Relaxed structures: Ta3Pt on amorphous HfO2

The learned potential PET-MAD made the oxide and the electrode by melting and quenching. DFT then relaxed the atoms toward forces of 0.1 eV/Å.

A periodic stack of oxide and electrode (Hf42O84Pt18Ta52), relaxed in r2SCAN:
196
Lattice="10.5 0 0 0 10.5 0 0 0 26.3525" pbc="T T T"
O 0.591 5.871 0.14
Hf 6.299 4.347 0.22
Hf 0.267 9.324 0.238
Hf 8.012 1.567 0.463
Hf 1.624 1.87 0.485
O 8.309 5.373 0.579
O 9.839 2.753 0.948
O 9.215 0.034 1.006
O 1.879 8.389 1.107
O 6.69 0.106 1.408
O 6.532 2.71 1.409
O 1.28 0.196 1.525
O 7.304 7.565 1.546
O 9.837 8.025 1.534
O 2.673 5.75 1.741
O 4.204 10.014 1.742
O 6.141 5.129 2.114
Hf 1.052 6.824 2.152
Hf 8.191 9.242 2.188
O 1.703 2.821 2.293
Hf 8.085 5.851 2.613
O 10.139 5.415 2.727
Hf 2.503 9.583 2.795
Hf 10.196 3.363 3.015
Hf 5.529 0.243 3.214
O 4.394 1.953 3.175
O 8.175 3.91 3.313
Hf 5.903 3.513 3.366
O 1.692 8.01 3.68
O 9.377 9.583 3.749
O 6.902 9.383 3.862
O 6.772 1.702 3.979
O 9.688 1.676 4.067
O 1.878 0.604 4.178
Hf 2.718 2.659 4.165
O 4.069 4.206 4.221
O 8.131 6.903 4.312
O 4.159 9.775 4.369
O 0.982 3.67 4.573
Hf 0.098 0.059 4.928
O 6.453 4.54 5.145
Hf 8.173 8.729 5.414
Hf 8.069 2.042 5.46
O 4.945 7.114 5.533
O 10.318 8.716 5.755
O 9.187 3.602 5.913
Hf 4.519 5.294 5.93
Hf 8.189 5.364 6.012
O 10.328 5.774 6.042
Hf 4.56 8.946 6.169
O 8.919 0.344 6.255
O 2.706 2.942 6.273
Hf 0.766 4.058 6.604
O 2.451 5.605 6.618
Hf 0.981 7.333 6.622
O 6.563 1.966 6.706
O 8.219 7.255 6.734
O 6.557 9.338 6.707
O 2.741 8.362 6.785
Ta 3.39 2.795 8.163
Pt 5.703 5.434 8.345
Ta 9.325 0.351 8.35
Ta 6.16 2.707 8.393
Pt 4.083 0.271 8.458
Ta 7.781 7.207 8.634
Pt 8.282 4.471 8.687
Ta 2.767 5.73 8.745
Pt 0.063 8.718 8.738
Ta 6.546 9.867 8.737
Pt 10.38 2.671 8.849
Ta 2.682 8.512 8.916
Ta 1.692 0.623 9.554
Ta 0.1 6.236 9.916
Ta 7.99 1.722 10.252
Ta 5.409 7.496 10.399
Ta 1.801 3.562 10.499
Ta 4.599 4.553 10.514
Ta 4.544 1.793 10.646
Ta 8.707 8.61 10.681
Ta 7.602 5.725 11.004
Pt 9.488 3.967 11.276
Pt 1.038 9.083 11.259
Ta 3.969 9.679 11.308
Ta 2.598 6.642 11.414
Pt 6.708 10.194 11.555
Pt 10.182 1.102 11.678
Ta 6.49 3.246 12.048
Ta 2.266 1.316 12.242
Ta 10.246 6.808 12.8
Ta 7.18 7.71 12.793
Ta 5.27 5.694 13.021
Ta 3.481 3.692 13.104
Ta 9.474 9.544 13.242
Pt 5.016 1.159 13.295
Pt 4.359 8.167 13.316
Ta 8.153 1.57 13.449
Ta 0.491 3.912 13.361
Ta 2.079 9.441 13.664
Ta 8.114 5.009 13.786
Ta 2.377 6.276 14.073
Pt 6.796 9.715 14.396
Ta 0.578 1.31 14.569
Pt 6.185 3.452 14.751
Pt 5.956 7.092 15.293
Ta 8.524 7.613 15.331
Ta 3.655 1.82 15.511
Pt 10.262 5.515 15.556
Ta 0.694 8.441 15.601
Ta 9.033 3.029 15.814
Ta 9.049 0.005 15.887
Ta 4.081 8.988 15.881
Ta 6.339 1.178 16.001
Ta 1.643 3.596 15.986
Ta 4.336 4.718 16.075
Pt 2.29 6.358 16.584
Ta 1.95 0.143 16.887
Ta 7.316 5.299 16.952
Ta 6.901 9.092 17.192
Pt 0.072 1.734 17.675
Ta 10.174 6.964 17.782
Pt 5.653 3.001 17.863
Ta 4.948 6.968 17.928
Ta 4.681 0.101 18.003
Ta 2.42 8.331 18.241
Ta 7.966 1.138 18.297
Ta 2.986 2.708 18.323
Ta 10.05 4.123 18.372
Ta 10.003 9.604 18.435
O 8.323 5.465 18.7
Ta 2.384 5.31 18.942
O 0.436 5.724 19.432
O 9.354 7.874 19.576
Hf 7.398 7.259 19.68
O 5.207 7.126 19.89
Hf 7.303 3.858 20.048
Hf 1.984 0.151 20.093
O 7.489 1.615 20.266
O 3.119 1.895 20.265
O 9.429 3.769 20.284
O 2.564 8.674 20.319
O 4.572 10.316 20.312
Hf 0.686 7.536 20.527
O 0.065 9.842 20.485
O 7 8.914 20.85
O 7.053 5.725 21.007
Hf 5.489 1.43 21.125
O 5.454 3.448 21.073
O 2.569 5.565 21.054
Hf 8.578 10.392 21.056
Hf 4.862 8.566 21.221
Hf 3.243 3.533 21.433
O 9.716 6.366 21.804
O 1.235 3.105 22.065
Hf 10.06 4.404 22.137
O 9.431 1.31 22.349
O 1.773 0.275 22.414
O 8.047 3.885 22.358
O 1.163 7.89 22.525
O 6.947 0.82 22.584
O 4.202 1.853 22.692
O 9.031 9.085 22.705
O 3.503 8.126 22.795
O 4.987 6.265 22.861
Hf 6.814 5.533 23.005
Hf 2.656 6.132 23.026
O 5.624 9.216 23.035
Hf 0.559 1.63 23.323
O 3.314 4.219 23.446
O 0.804 5.545 23.63
Hf 9.956 7.41 23.625
Hf 7.78 2.375 23.747
Hf 2.176 9.337 23.742
O 7.191 7.424 23.767
Hf 7.472 9.607 23.901
O 9.845 3.207 24.003
O 6.117 3.784 24.016
Hf 4.982 7.741 24.385
Hf 4.386 2.756 24.501
O 8.842 5.785 24.508
O 8.344 0.759 24.923
O 0.869 8.389 24.873
O 3.241 6.65 24.969
O 0.928 0.606 25.127
O 3.739 9.399 25.072
O 5.909 1.456 25.222
O 8.959 8.562 25.272
O 7.934 3.288 25.64
O 5.981 6.182 25.571
O 6.273 8.97 25.595
O 1.437 3.558 25.723
Hf 9.906 4.408 25.748
Hf 7.726 7.116 25.938
O 3.439 1.502 26.001
O 4.317 4.067 26.153
Hf 2.571 5.252 26.248
Hf 4.931 10.493 26.267

A periodic stack of oxide and electrode (Hf42O84Pt18Ta52), relaxed in r2SCAN:
196
Lattice="10.5 0 0 0 10.5 0 0 0 26.5189" pbc="T T T"
O 9.625 0.582 0.054
O 6.86 1.045 0.079
Hf 2.769 2.184 0.117
Hf 8.269 5.81 0.157
O 1.278 6.56 0.171
O 4.117 3.738 0.388
Hf 6.318 3.181 0.632
O 8.271 3.825 0.724
Hf 5.322 0.114 1.086
O 3.713 6.235 1.055
Hf 5.618 7.166 1.149
O 9.432 8.669 1.097
O 4.148 8.86 1.14
O 6.744 9.08 1.224
O 1.579 8.768 1.34
O 9.784 5.801 1.402
O 2.21 0.803 1.544
Hf 0.144 10.323 1.633
Hf 10.455 3.867 1.734
O 5.167 1.982 1.848
O 2.045 3.31 1.817
O 7.434 6.587 2.047
Hf 0.626 7.123 2.16
O 10.358 1.92 2.254
O 5.639 4.58 2.315
Hf 3.553 4.629 2.421
Hf 8.037 8.561 2.805
O 8.736 10.471 2.759
O 7.38 2.553 2.94
O 1.144 5.276 2.99
O 5.143 10.43 3.148
O 5.166 7.587 3.159
Hf 3.646 9.033 3.343
Hf 1.982 1.654 3.448
O 9.289 4.086 3.501
Hf 7.274 4.618 3.514
O 9.833 7.927 3.522
O 0.667 10.469 3.597
O 3.682 2.875 3.826
Hf 5.747 1.836 3.856
O 1.947 7.924 3.873
Hf 9.131 1.52 3.989
O 3.537 5.564 4.167
O 2.988 0.209 4.511
O 7.088 8.94 4.518
O 0.644 2.558 4.646
O 7.357 6.121 4.837
O 5.995 3.696 4.859
Hf 0.332 4.553 4.929
O 7.287 1.1 4.985
Hf 0.32 9.048 5.088
Hf 5.824 7.428 5.206
O 4.086 8.53 5.346
O 9.603 0.297 5.561
Hf 4.113 4.058 5.622
O 0.465 6.591 5.64
Hf 2.596 6.904 5.712
O 2.079 4.696 6.136
O 9.218 8.491 6.074
O 9.348 4.608 6.15
O 4.582 6.063 6.312
Hf 7.766 10.004 6.278
O 3.674 2.122 6.393
Hf 8.804 6.545 6.426
Hf 3.704 0.071 6.548
O 1.769 8.825 6.531
O 6.946 7.929 6.799
O 5.683 10.47 6.884
Ta 1.106 5.493 7.907
Ta 3.011 3.078 8.189
Ta 4.833 5.474 8.303
Ta 1.692 8.373 8.602
Ta 6.997 7.579 8.772
Ta 6.028 0.075 8.923
Pt 9.518 6.802 8.905
Ta 7.506 4.736 9.014
Pt 3.002 0.225 9.103
Ta 0.349 1.07 9.184
Pt 4.286 8.248 9.284
Pt 8.254 1.798 9.395
Ta 5.203 2.926 9.875
Ta 2.783 5.336 10.038
Ta 10.46 4.144 10.057
Ta 9.26 9.377 10.072
Ta 2.35 2.355 10.752
Pt 0.86 7.014 10.821
Ta 5.634 5.888 10.948
Pt 6.463 8.722 11.014
Ta 7.594 3.577 11.371
Ta 8.416 6.55 11.416
Ta 1.243 9.936 11.406
Ta 7.141 0.726 11.512
Ta 4.253 0.055 11.689
Ta 3.443 7.837 11.671
Ta 10.122 1.721 11.875
Pt 3.895 4.354 12.259
Ta 1.36 4.487 12.497
Ta 8.88 9.287 12.834
Ta 5.269 2.38 12.891
Pt 9.313 4.521 13.056
Ta 0.85 7.677 13.246
Ta 2.281 1.512 13.311
Ta 6.207 7.965 13.434
Ta 6.469 4.941 13.64
Ta 8.167 2.073 13.916
Pt 4.014 6.562 13.922
Pt 2.825 9.38 13.914
Pt 6.363 0.192 14.186
Ta 8.655 6.821 14.322
Ta 0.097 10.43 14.634
Ta 0.323 2.835 14.678
Ta 3.316 3.678 14.967
Pt 0.582 5.513 14.964
Ta 4.185 1.02 15.382
Ta 6.139 3.042 15.705
Ta 7.801 9.243 15.736
Ta 8.566 4.431 15.844
Pt 10.437 8.078 15.809
Ta 4.766 8.957 15.795
Ta 6.14 6.465 15.97
Ta 2.519 6.801 16.066
Ta 1.676 1.109 16.551
Ta 9.23 1.802 16.698
Ta 1.283 4.024 17.116
Pt 4.337 4.938 17.128
Ta 6.467 0.902 17.425
Pt 8.404 6.831 17.364
Pt 1.953 9.083 17.489
Ta 9.737 9.896 17.676
Ta 3.789 2.507 17.786
Pt 4.212 7.518 18.039
Ta 6.84 4.19 18.134
Ta 6.545 8.643 18.149
Ta 0.431 7.071 18.316
Pt 9.558 4.412 18.501
Ta 4.079 10.312 18.456
Ta 2.532 5.433 18.94
O 6.746 2.383 19.086
Ta 8.676 2.016 19.299
O 3.275 1.6 19.688
Hf 1.391 2.557 19.876
Hf 8.269 6.556 19.997
O 7.182 8.315 20.036
O 10.173 7.59 20.112
O 5.075 10.236 20.415
O 6.583 5.508 20.471
O 10.131 1.956 20.737
O 1.863 4.38 20.716
Hf 0.831 6.306 21.263
Hf 4.311 1.287 21.5
O 4.574 3.338 21.583
O 9.346 5.78 21.62
Hf 6.609 9.482 21.568
O 8.571 10.244 21.595
O 2.862 6.317 21.894
O 2.89 9.854 22.034
O 2.283 2.159 22.139
Hf 6.084 4.591 22.085
Hf 8.702 1.655 22.274
O 7.681 3.46 22.325
O 6.348 0.947 22.388
O 0.893 7.98 22.543
Hf 2.841 4.216 22.595
O 7.824 8.178 22.746
O 5.141 8.288 22.715
Hf 3.072 8.032 22.926
Hf 9.715 9.068 22.874
O 0.862 5.095 23.148
O 0.083 0.465 23.281
Hf 9.006 4.814 23.255
O 4.588 5.098 23.408
Hf 2.196 0.507 23.507
O 9.862 3.019 23.507
O 4.142 1.171 23.568
O 7.135 5.71 23.575
Hf 6.466 7.632 24.178
O 8.192 1.188 24.318
Hf 5.99 1.17 24.54
O 2.58 9.155 24.644
O 2.731 6.488 24.702
O 2.691 3.885 24.772
O 9.439 8.985 24.756
O 6.466 9.628 24.842
Hf 10.1 1.77 25.049
O 5.914 3.116 25.125
O 9.532 5.577 25.065
Hf 1.086 5.215 25.163
O 1.567 1.307 25.276
Hf 4.409 5.125 25.402
O 4.871 7.297 25.573
O 7.528 7.533 25.923
O 4.266 0.94 26.087
Hf 8.168 9.646 26.118
O 0.402 3.466 26.217
Hf 2.79 7.92 26.292
O 6.207 5.334 26.484

A periodic stack of oxide and electrode (Hf42O84Pt18Ta52), relaxed in r2SCAN:
196
Lattice="10.5 0 0 0 10.5 0 0 0 25.9749" pbc="T T T"
O 5.156 3.957 0.026
O 4.22 9.55 0.062
O 2.488 1.474 0.202
O 7.556 5.608 0.38
Hf 7.47 3.639 0.484
Hf 0.69 0.285 0.622
O 9.131 0.919 0.571
Hf 4.104 5.752 0.586
O 2.652 7.313 0.684
Hf 0.46 7.495 0.675
Hf 7.237 7.545 0.946
O 5.142 1.436 1.066
Hf 3.527 2.885 1.25
O 5.249 7.284 1.333
O 9.527 3.567 1.565
O 1.565 3.56 1.864
Hf 3.794 8.764 1.972
O 10.33 8.946 2.025
O 2.157 9.899 2.037
O 7.176 2.724 2.201
O 4.036 4.794 2.322
O 0.21 6.273 2.277
O 0.468 1.197 2.422
Hf 9.016 1.682 2.589
O 7.871 7.844 2.706
Hf 5.787 1.421 3.019
O 4.81 10.104 2.999
O 7.565 0.343 3.152
O 4.031 2.468 3.182
Hf 0.324 4.388 3.297
Hf 9.605 7.518 3.576
Hf 0.999 10.178 3.727
O 3.496 8.056 3.865
O 9.187 3.084 4.162
Hf 4.521 4.265 4.218
O 9.253 5.626 4.19
O 1.699 5.306 4.34
O 6.105 5.6 4.274
O 0.868 8.269 4.374
O 9.688 0.427 4.542
O 6.254 3.113 4.7
O 2.478 0.198 4.958
O 5.792 0.66 4.991
Hf 7.781 4.604 5.04
O 6.144 8.706 5.04
Hf 4.309 9.713 5.031
Hf 7.703 10.075 5.042
O 1.049 2.602 5.235
Hf 2.215 6.984 5.27
O 8.809 8.407 5.302
O 3.92 5.681 5.574
Hf 5.616 6.945 5.8
O 3.9 3.081 5.888
Hf 9.773 2.064 6.061
O 3.826 8.17 6.313
O 7.504 6.277 6.393
O 7.848 1.013 6.522
Hf 2.396 1.784 6.454
Hf 5.658 2.063 6.514
O 8.591 3.679 6.612
O 4.192 0.586 6.892
O 0.54 0.637 7.186
Ta 8.913 7.734 7.266
Ta 3.966 4.961 7.56
Pt 0.921 7.047 7.622
Ta 3.556 7.536 8.239
Ta 6.635 6.086 8.389
Ta 0.373 9.5 8.499
Ta 8.691 3.592 8.632
Pt 6.37 8.761 8.584
Ta 7.604 0.857 8.659
Pt 5.863 3.396 8.789
Ta 4.7 0.271 8.899
Ta 0.463 1.964 8.863
Ta 1.18 4.731 8.934
Pt 2.973 2.822 9.077
Ta 9.317 6.153 9.403
Pt 2.283 0.012 9.978
Ta 8.577 8.812 10.033
Ta 4.398 5.601 10.282
Ta 1.442 6.907 10.506
Pt 4.318 8.528 10.531
Ta 9.628 0.675 10.888
Ta 7.172 4.964 10.937
Pt 7.524 2.408 11.009
Ta 4.634 2.515 11.046
Ta 9.94 4.151 11.348
Ta 6.495 10.363 11.252
Ta 1.467 1.984 11.621
Ta 2.304 4.625 11.891
Pt 9.07 6.978 11.933
Ta 0.913 9.121 11.978
Ta 6.354 7.374 12.067
Ta 3.669 10.488 12.441
Ta 3.479 7.129 12.667
Ta 5.068 4.74 12.873
Ta 8.689 9.607 13.097
Ta 5.988 1.808 13.321
Ta 8.954 1.996 13.4
Ta 0.639 6.555 13.373
Ta 3.307 2.624 13.676
Ta 7.95 4.879 13.768
Ta 1.039 0.542 13.939
Ta 0.5 3.678 13.88
Ta 5.754 9.453 14.024
Pt 7.962 7.419 14.52
Ta 2.66 8.689 14.632
Ta 2.774 5.265 14.915
Ta 5.28 6.811 14.925
Pt 10.412 8.646 15.1
Ta 5.472 3.92 15.419
Ta 3.967 0.633 15.514
Pt 7.053 1.618 15.617
Pt 10.074 5.864 15.701
Pt 1.597 2.346 15.873
Pt 9.577 0.638 15.952
Ta 9.117 3.366 16.04
Ta 7.51 9.465 16.18
Ta 7.293 5.819 16.712
Ta 1.421 10.162 16.763
Ta 4.182 8.712 16.928
Pt 1.736 7.439 17.145
Ta 3.708 2.839 17.288
Pt 1.299 4.612 17.412
Ta 4.076 5.775 17.411
Ta 9.327 7.712 17.539
Pt 5.665 0.446 17.72
Ta 6.542 3.547 17.973
Ta 0.405 2.07 18.14
Pt 6.363 7.938 18.076
Ta 8.291 1.673 18.255
Ta 9.243 4.642 18.494
O 1.243 0.209 18.805
O 9.495 9.029 19.185
O 9.474 6.518 19.32
O 3.671 2.582 19.449
O 3.926 5.607 19.505
Hf 1.008 8.652 19.605
Hf 2.502 4.232 19.702
Hf 5.816 6.06 19.853
O 7.784 1.077 20.034
O 6.253 3.838 20.003
Hf 7.63 9.501 19.983
O 1.005 2.606 20.118
Hf 5.46 1.629 20.316
O 2.808 9.216 20.413
O 9.255 4.175 20.495
Hf 1.96 0.842 20.702
O 5.913 10.156 20.933
O 0.557 7.514 21.234
O 5.02 7.388 21.275
O 0.571 10.021 21.303
O 3.835 0.915 21.43
O 7.154 5.909 21.433
Hf 9.176 6.725 21.351
O 1.824 4.759 21.585
O 8.121 8.487 21.679
Hf 4.317 9.319 21.705
Hf 7.612 3.857 21.765
Hf 0.209 3.468 21.996
O 6.126 2.463 22.133
O 1.36 1.78 22.448
O 8.983 2.464 22.618
O 4.503 4.883 22.664
O 9.3 5.104 22.663
Hf 0.694 8.789 22.924
Hf 5.638 6.528 23.023
O 2.588 9.809 23.312
O 9.675 7.454 23.39
Hf 2.582 5.13 23.522
O 4.917 8.558 23.514
O 6.883 4.564 23.647
O 1.99 7.167 23.562
O 3.29 3.147 23.817
Hf 5.314 3.167 23.847
O 7.316 0.172 23.884
O 0.884 4.066 23.852
O 9.806 10.093 23.857
O 4.582 1.134 24.142
Hf 2.496 1.367 24.064
O 7.209 7.068 24.142
Hf 8.168 8.878 24.065
Hf 8.877 1.476 24.382
Hf 8.836 5.785 24.549
O 4.235 6.428 24.628
Hf 3.249 8.338 24.741
O 0.464 1.72 25.017
O 6.914 2.192 25.124
O 9.035 3.644 25.098
O 1.223 9.103 25.442
Hf 5.8 0.324 25.451
O 0.063 5.731 25.662
O 2.565 4.581 25.803
O 9.059 7.753 25.799
O 6.961 9.206 25.867
Hf 0.541 3.775 25.965

A periodic stack of oxide and electrode (Hf42O84Pt18Ta52), relaxed in r2SCAN:
196
Lattice="10.5 0 0 0 10.5 0 0 0 25.8092" pbc="T T T"
Hf 3.385 4.609 0.166
Hf 8.692 9.75 0.232
O 5.131 0.491 0.284
Hf 5.755 7.055 0.258
O 9.961 8.149 0.647
O 5.121 3.383 0.712
O 2.397 0.517 0.854
O 7.531 0.95 0.908
O 7.04 8.769 1.022
O 1.63 5.43 1.104
O 4.427 8.705 1.152
O 7.201 5.834 1.264
O 1.883 8.152 1.305
O 9.583 4.724 1.511
O 4.238 6.195 1.48
O 0.655 2.253 1.824
O 9.662 10.293 1.995
Hf 5.905 10.135 2.096
O 2.95 3.389 2.22
Hf 8.725 1.577 2.631
Hf 0.898 4.194 2.579
Hf 3.411 7.654 2.639
Hf 0.151 8.518 2.632
Hf 2.496 1.258 2.729
O 7.193 2.988 2.656
Hf 5.117 3.263 2.723
O 4.557 1.238 2.809
Hf 8.094 5.023 3.041
O 1.709 9.925 3.272
O 9.077 6.822 3.428
O 7.309 0.244 3.486
O 1.548 7.216 3.548
O 4.858 8.961 3.485
O 9.594 3.615 3.628
O 5.947 4.979 3.588
O 1.688 4.587 4.434
O 9.333 1.393 4.492
O 3.997 6.72 4.505
O 10.019 9.129 4.552
O 4.342 3.182 4.736
O 2.041 1.476 4.809
O 8.202 4.998 5.149
O 7.287 8.493 5.104
Hf 1.223 10.106 5.332
Hf 5.063 5.072 5.39
Hf 2.033 6.5 5.407
Hf 5.219 8.376 5.413
Hf 8.416 10.234 5.415
Hf 8.627 6.943 5.484
Hf 8.997 3.096 5.67
O 2.65 8.653 5.705
O 0.082 6.71 5.917
Hf 2.227 3.191 6.018
O 5.09 10.341 6.013
Hf 5.417 1.867 6.078
O 7.48 1.499 6.187
O 0.269 3.193 6.329
O 6.008 6.619 6.263
O 10.212 0.338 6.462
O 6.225 3.84 6.505
O 3.191 5.04 6.498
O 3.752 2.216 7.152
Ta 2.632 8.582 7.785
Ta 0.191 7.249 7.887
Ta 5.082 9.83 8.047
Ta 5.608 7.093 8.238
Ta 10.166 10.054 8.23
Ta 7.368 1.108 8.278
Ta 7.862 8.623 8.301
Ta 6.769 3.951 8.454
Ta 2.743 5.873 8.475
Pt 8.538 5.796 8.651
Pt 1.478 3.197 8.812
Ta 4.614 2.024 8.993
Ta 9.327 2.736 9.36
Pt 4.698 4.648 9.882
Ta 0.415 5.263 10.02
Pt 0.841 0.763 10.165
Ta 1.291 8.229 10.29
Ta 4.05 7.828 10.416
Ta 3.397 0.071 10.462
Pt 8.675 0.061 10.455
Ta 9.147 7.722 10.519
Ta 6.315 9.523 10.567
Ta 6.881 2.286 10.902
Ta 6.573 6.463 10.908
Ta 2.667 2.923 11.05
Ta 8.564 4.485 11.392
Pt 2.583 5.883 11.507
Ta 9.659 1.874 12.262
Pt 10.429 9.549 12.507
Ta 4.746 1.526 12.626
Pt 0.836 3.98 12.618
Ta 4.723 4.337 12.611
Ta 10.496 6.619 12.636
Pt 1.854 1.03 12.685
Ta 2.542 8.516 12.792
Pt 7.442 0.508 12.908
Ta 7.826 8.279 12.89
Pt 5.047 9.458 12.929
Pt 4.808 6.852 13.059
Pt 7.208 5.609 13.529
Ta 6.946 3.032 13.717
Ta 2.275 5.899 14.335
Ta 9.562 4.13 14.45
Ta 2.678 3.131 14.56
Ta 3.268 0.442 14.808
Ta 0.845 8.367 14.817
Ta 0.362 1.094 14.937
Pt 9.095 6.819 14.991
Ta 6.096 0.056 15.145
Pt 8.888 9.683 15.129
Ta 6.563 7.75 15.262
Ta 4.877 5.263 15.398
Ta 3.829 8.216 15.363
Ta 8.258 1.756 15.703
Ta 5.01 2.496 16.15
Ta 7.648 4.389 16.279
Pt 0.538 5.613 16.448
Pt 1.845 9.73 16.813
Ta 2.111 1.829 17.096
Ta 9.905 8.166 17.223
Ta 10.281 3.268 17.317
Ta 2.947 4.427 17.282
Ta 4.586 10.173 17.42
Pt 7.717 6.69 17.48
Ta 9.796 0.52 17.64
Ta 2.335 7.247 17.575
Ta 5.097 7.048 17.678
Ta 7.366 9.543 17.656
Ta 6.877 1.784 18.258
Ta 5.897 4.373 18.336
O 0.235 8.278 18.981
Hf 4.066 2.042 19.182
O 1.988 1.661 19.298
O 3.867 4.158 19.255
O 10.191 3.208 19.393
O 3.794 10.315 19.43
O 2.52 7.511 19.587
O 7.297 8.909 19.61
Hf 1.752 9.873 19.575
O 10.4 0.358 19.7
O 5.295 7.202 19.844
O 6.768 4.871 20.041
O 9.326 5.872 20.029
O 7.871 1.892 20.109
Hf 5.309 9.22 20.22
Hf 3.668 5.888 20.327
Hf 7.451 6.894 20.313
Hf 8.602 4.039 20.487
Hf 8.642 10.219 20.5
Hf 0.479 6.999 20.589
Hf 0.666 2.06 20.898
O 1.857 5.554 21.231
O 4.292 2.075 21.309
O 9.087 8.245 21.264
Hf 6.252 1.949 21.419
O 1.211 8.748 21.375
O 6.546 10.476 21.466
O 2.069 0.612 21.565
O 4.107 8.843 21.805
O 9.597 1.006 22.031
O 9.94 3.576 22.002
O 4.765 5.341 21.951
O 7.807 5.719 22.117
O 6.712 7.977 22.123
O 1.906 3.118 22.255
O 7.428 3.307 22.306
O 10.477 6.504 22.511
Hf 2.467 9.483 22.676
Hf 3.33 1.998 23.143
Hf 0.936 4.77 23.052
Hf 8.647 7.249 23.13
Hf 6.082 4.895 23.251
Hf 6.233 9.476 23.344
Hf 8.971 2.207 23.532
O 4.308 0.134 23.62
O 5.179 2.917 23.687
O 7.136 0.993 23.82
O 1.977 0.609 24.123
O 8.118 8.969 24.18
O 0.024 3.279 24.474
O 2.129 5.581 24.464
O 7.223 6.321 24.514
O 2.186 8.456 24.468
O 5.173 8.411 24.642
O 9.881 6.192 24.756
O 4.899 5.495 24.897
O 9.751 0.854 25.047
O 2.699 2.941 24.993
O 7.734 3.433 24.952
Hf 6.194 2.034 25.357
Hf 1.044 1.734 25.535
Hf 3.569 9.801 25.481
Hf 1.125 7.062 25.599
Hf 8.506 5.125 25.721
